Relaxed surfaces of Cs2Pd2Pt (R-3m)

Miller indices refer to the conventional cell with roughly a = 4.6 Å, c = 34.2 Å. A slab's termination, or an adsorbate's site, needn't be the most stable one. Unless it was free, the lattice is the bulk crystal's, which may come from another functional.

A (0001) slab (2 Cs, 2 Pd and 1 Pt atoms), relaxed in RPBE:
5
Lattice="4.5649 0 0 -2.2825 3.9533 0 0 0 22.1994" pbc="T T F"
Cs 0 0 8.237
Pd 2.282 1.318 10.749
Pt 0 2.636 11.1
Pd 0 0 11.45
Cs 2.282 1.318 13.963

A (0001) slab with O added as an adsorbate (6 Cs, 1 O, 6 Pd and 3 Pt atoms), relaxed in RPBE with the first 9 atoms held:
16
Lattice="0 7.9067 0 -6.8474 3.9533 0 0 0 22.1994" pbc="T T F"
Cs 0 0 6.987
Cs -2.282 3.953 6.987
Cs -4.565 7.907 6.987
Pd -2.282 1.318 9.499
Pd -4.565 5.271 9.499
Pd 0 5.271 9.499
Pt -4.565 2.636 9.85
Pt 0 2.636 9.85
Pt -2.282 6.589 9.85
Pd 0 0 10.202
Pd -4.565 7.907 10.202
Pd -2.283 3.953 10.602
O -2.282 3.954 12.689
Cs -4.624 5.305 12.918
Cs -2.282 9.156 12.918
Cs -6.788 9.259 12.919

A (0001) slab (6 Cs, 6 Pd and 3 Pt atoms), relaxed in RPBE with the first 9 atoms held:
15
Lattice="0 7.9067 0 -6.8474 3.9533 0 0 0 22.1994" pbc="T T F"
Cs 0 0 6.987
Cs -2.282 3.953 6.987
Cs -4.565 7.907 6.987
Pd -2.282 1.318 9.499
Pd -4.565 5.271 9.499
Pd 0 5.271 9.499
Pt -4.565 2.636 9.85
Pt 0 2.636 9.85
Pt -2.282 6.589 9.85
Pd 0 0 10.208
Pd -2.282 3.953 10.218
Pd -4.565 7.907 10.208
Cs -4.568 5.273 12.713
Cs -6.844 9.227 12.713
Cs -2.282 9.22 12.713
